Relaxed point defects in Hf5Re24 (I-43m)

Each is one defect in a periodic cell, named by the atoms that it adds and removes. Nearby atoms may have rearranged, and its site needn't be the most stable one. Unless it was free, the lattice is the bulk crystal's, which may come from another functional.

Cu in place of one Hf atom (CuHf9Re48), relaxed in r2SCAN:
58
Lattice="0 0 -9.7144 0 9.7144 0 9.7144 0 0" pbc="T T T"
Hf 0.034 0.032 -9.684
Re 6.232 3.519 -9.364
Re 3.521 6.231 -9.364
Re 6.92 0.895 -8.82
Re 8.85 2.761 -8.801
Re 0.897 6.918 -8.82
Re 2.763 8.848 -8.801
Re 4.464 1.372 -8.343
Re 1.374 4.462 -8.342
Re 8.362 5.213 -8.331
Re 5.215 8.361 -8.33
Cu 1.673 1.671 -8.044
Hf 7.927 7.925 -7.91
Re 3.955 3.953 -7.626
Re 5.739 5.737 -7.627
Re 8.85 0.914 -6.955
Re 0.916 8.848 -6.955
Hf 6.655 3.05 -6.666
Hf 3.051 6.653 -6.666
Re 6.233 0.351 -6.196
Re 9.37 3.49 -6.225
Re 0.353 6.231 -6.196
Re 3.491 9.368 -6.225
Re 3.955 2.09 -5.762
Re 2.091 3.953 -5.762
Re 7.627 5.751 -5.744
Re 5.753 7.625 -5.744
Re 1.374 1.373 -5.253
Re 8.364 8.362 -5.216
Hf 4.868 4.866 -4.849
Re 8.362 1.384 -4.502
Re 1.387 8.36 -4.502
Re 5.739 2.088 -3.978
Re 7.627 3.971 -3.964
Re 2.09 5.738 -3.978
Re 3.973 7.625 -3.964
Re 3.521 0.351 -3.485
Re 0.353 3.519 -3.484
Re 9.369 6.23 -3.485
Re 6.232 9.367 -3.485
Hf 3.051 3.05 -3.062
Hf 6.671 6.669 -3.046
Re 0.897 0.895 -2.797
Re 8.839 8.837 -2.768
Re 5.753 3.971 -2.09
Re 3.973 5.751 -2.09
Hf 7.927 1.806 -1.791
Hf 1.808 7.925 -1.79
Re 5.215 1.385 -1.355
Re 8.364 4.499 -1.353
Re 1.387 5.213 -1.355
Re 4.501 8.362 -1.353
Re 2.763 0.915 -0.867
Re 0.916 2.761 -0.867
Re 8.839 6.947 -0.879
Re 6.949 8.837 -0.879
Re 3.492 3.49 -0.347
Re 6.232 6.231 -0.348

Cu in place of one Re atom (CuHf10Re47), relaxed in r2SCAN:
58
Lattice="0 0 -9.7144 0 9.7144 0 9.7144 0 0" pbc="T T T"
Hf 0.009 0.007 -9.703
Re 6.225 3.489 -9.358
Re 3.491 6.223 -9.358
Re 6.955 0.891 -8.818
Re 8.831 2.771 -8.832
Re 0.893 6.953 -8.818
Re 2.773 8.829 -8.832
Re 8.352 5.211 -8.361
Re 5.213 8.35 -8.361
Re 4.506 1.359 -8.343
Re 1.361 4.504 -8.343
Hf 1.812 1.811 -7.865
Hf 7.919 7.917 -7.914
Re 3.97 3.968 -7.627
Re 5.739 5.737 -7.638
Re 8.832 0.891 -6.93
Re 0.893 8.83 -6.93
Hf 6.661 3.048 -6.655
Hf 3.05 6.659 -6.655
Re 6.243 0.345 -6.224
Re 9.373 3.472 -6.225
Re 0.347 6.242 -6.224
Re 3.474 9.371 -6.225
Re 7.622 5.728 -5.76
Re 5.73 7.62 -5.76
Re 3.972 2.087 -5.722
Re 2.089 3.97 -5.722
Cu 1.402 1.4 -5.207
Re 8.322 8.32 -5.202
Hf 4.859 4.857 -4.85
Re 8.374 1.373 -4.494
Re 1.375 8.372 -4.494
Re 5.749 2.088 -3.957
Re 7.622 3.975 -3.975
Re 2.09 5.747 -3.957
Re 3.977 7.62 -3.974
Re 3.473 0.34 -3.53
Re 0.342 3.472 -3.53
Re 9.369 6.218 -3.483
Re 6.22 9.367 -3.484
Hf 3.044 3.042 -3.054
Hf 6.676 6.674 -3.062
Re 0.911 0.91 -2.751
Re 8.852 8.85 -2.791
Re 5.747 3.974 -2.085
Re 3.976 5.745 -2.085
Hf 7.916 1.813 -1.797
Hf 1.814 7.914 -1.797
Re 5.212 1.373 -1.371
Re 8.361 4.513 -1.367
Re 1.375 5.21 -1.371
Re 4.515 8.359 -1.367
Re 2.782 0.892 -0.878
Re 0.894 2.781 -0.878
Re 8.836 6.956 -0.89
Re 6.958 8.835 -0.89
Re 3.504 3.502 -0.352
Re 6.23 6.228 -0.357
